Relaxed structures: Zn0.0625Cd0.9375Se/Cd0.5Mg0.5Se0.625Te0.375 on Zn0.125Cd0.875Se(001)

Each layer is strained to the substrate's lattice, and an alloy is one quasirandom cell.

Bulk Cd0.5Mg0.5Se0.625Te0.375, strained in its (001) plane (8 Cd, 8 Mg, 10 Se and 6 Te atoms), relaxed in r2SCAN+rVV10:
32
Lattice="8.5659 0 0 0 8.5659 0 0 0 12.7565" pbc="T T T"
Mg 4.173 4.283 0.628
Cd 4.297 8.549 0.725
Cd 0.078 4.314 0.886
Cd 0.005 8.543 0.971
Se 2.273 4.287 2.356
Te 6.301 4.344 2.388
Se 6.352 8.532 2.428
Se 2.234 8.555 2.381
Cd 2.263 2.134 3.917
Cd 2.254 6.428 3.947
Cd 6.323 2.09 4.024
Mg 6.261 6.549 4.039
Te 0.047 2.134 5.622
Te 8.549 6.396 5.573
Se 4.251 2.102 5.678
Se 4.291 6.467 5.657
Mg 4.172 4.284 7.032
Mg 4.284 0 7.173
Mg 0.116 4.285 7.322
Cd 8.565 8.527 7.387
Se 2.236 4.333 8.738
Te 6.342 4.281 8.751
Se 2.269 8.514 8.767
Se 6.301 8.563 8.81
Cd 2.241 2.135 10.27
Mg 2.293 6.429 10.261
Mg 6.285 2.051 10.358
Mg 6.285 6.513 10.363
Te 8.556 2.116 11.925
Se 4.254 6.397 11.912
Te 0.039 6.462 11.861
Se 4.298 2.154 11.952

A superlattice of the two layers (36 Cd, 10 Mg, 39 Se, 9 Te and 2 Zn atoms), relaxed in r2SCAN:
96
Lattice="8.5659 0 0 0 8.5659 0 0 0 37.4996" pbc="T T T"
Cd 4.297 4.288 0.686
Cd 4.279 8.561 0.722
Cd 0.003 4.293 0.812
Zn 0.033 8.548 0.84
Se 2.073 8.558 2.222
Se 6.521 8.564 2.191
Se 2.189 4.288 2.29
Se 6.393 4.284 2.3
Cd 2.148 2.123 3.802
Cd 6.431 2.11 3.8
Cd 2.148 6.441 3.815
Cd 6.431 6.454 3.803
Se 0.005 2.144 5.351
Se 4.29 2.136 5.357
Se 0.003 6.421 5.357
Se 4.292 6.429 5.364
Cd 0.003 0.001 6.894
Cd 4.285 0.001 6.912
Cd 0.002 4.281 6.908
Cd 4.286 4.28 6.924
Se 6.434 -0.001 8.445
Se 2.137 8.565 8.446
Se 2.13 4.282 8.48
Se 6.44 4.282 8.479
Cd 2.109 2.122 10.016
Cd 6.455 2.123 10.013
Cd 2.109 6.442 10.017
Cd 6.455 6.441 10.013
Se 4.283 2.144 11.514
Se 4.283 6.421 11.517
Se 8.562 2.025 11.617
Se 8.562 6.538 11.619
Cd -0.001 4.281 13.026
Zn 8.551 8.565 13.04
Cd 4.288 0.001 13.052
Cd 4.278 4.281 13.058
Se 2.019 0.003 14.442
Se 6.537 0.001 14.479
Se 2.127 4.277 14.585
Se 6.432 4.279 14.58
Cd 2.089 2.087 16.068
Cd 6.465 2.112 16.087
Cd 2.096 6.476 16.052
Cd 6.461 6.45 16.078
Se 4.268 2.142 17.581
Se 4.266 6.41 17.575
Se 0.003 2.111 17.685
Se 0.008 6.456 17.665
Mg 4.167 4.276 18.993
Cd 4.303 8.558 19.125
Cd 0.064 4.289 19.192
Cd 8.542 8.559 19.274
Se 2.247 4.283 20.682
Te 6.305 4.337 20.719
Se 2.191 8.563 20.715
Se 6.368 8.54 20.792
Cd 2.24 2.138 22.256
Cd 2.232 6.427 22.27
Cd 6.326 2.1 22.376
Mg 6.271 6.539 22.362
Te 8.54 6.394 23.911
Te 0.041 2.148 23.978
Se 4.239 2.111 24.007
Se 4.289 6.466 23.961
Mg 4.194 4.297 25.35
Mg 4.278 8.561 25.471
Mg 0.121 4.299 25.664
Cd 8.562 8.527 25.717
Se 2.253 4.34 27.043
Te 6.344 4.283 27.076
Se 2.278 8.511 27.075
Se 6.283 8.556 27.115
Cd 2.246 2.139 28.57
Mg 2.301 6.427 28.557
Mg 6.272 2.036 28.653
Mg 6.28 6.52 28.672
Te 0.044 6.464 30.137
Te 8.548 2.114 30.202
Se 4.251 6.389 30.214
Se 4.299 2.165 30.259
Mg 4.186 4.288 31.699
Cd 4.281 8.548 31.773
Cd 0.076 4.315 31.912
Cd 0.013 8.542 32.002
Se 2.257 4.289 33.398
Te 6.325 4.345 33.446
Se 6.357 8.522 33.444
Se 2.223 8.558 33.437
Cd 2.239 2.148 34.97
Cd 6.35 2.068 35.048
Cd 2.234 6.417 35
Mg 6.302 6.562 35.069
Se 4.313 6.436 36.634
Te 0.035 2.029 36.7
Se 4.268 2.132 36.66
Te 8.552 6.534 36.667
